Relaxed structures from a DFT study of the gas-phase ligand exchange SiF4 + Zn(C2H5)2 → SiF3CH2CH3 + Zn(C2H5)F

They can include metastable forms and fragments. Learned potentials proposed many of the starting structures.

The products' complex (4 C, 4 F, 10 H, 1 Si and 1 Zn atoms, singlet), relaxed in ωB97X-D3(BJ):
20
pbc="F F F"
F -0.971 1.36 1.54
Si -0.748 -0.436 -0.899
F 0.545 0.494 -0.766
F -0.424 -1.441 -2.085
F -0.737 -1.318 0.432
Zn 0.564 0.556 1.954
C 2.227 -0.287 2.461
H 2.088 -0.768 3.444
H 2.984 0.502 2.614
C 2.722 -1.311 1.428
H 3.672 -1.777 1.742
H 1.995 -2.125 1.278
H 2.896 -0.848 0.443
C -2.3 0.48 -1.197
H -2.488 1.088 -0.298
H -3.117 -0.259 -1.267
C -2.238 1.351 -2.462
H -1.44 2.106 -2.387
H -2.045 0.748 -3.363
H -3.187 1.887 -2.615
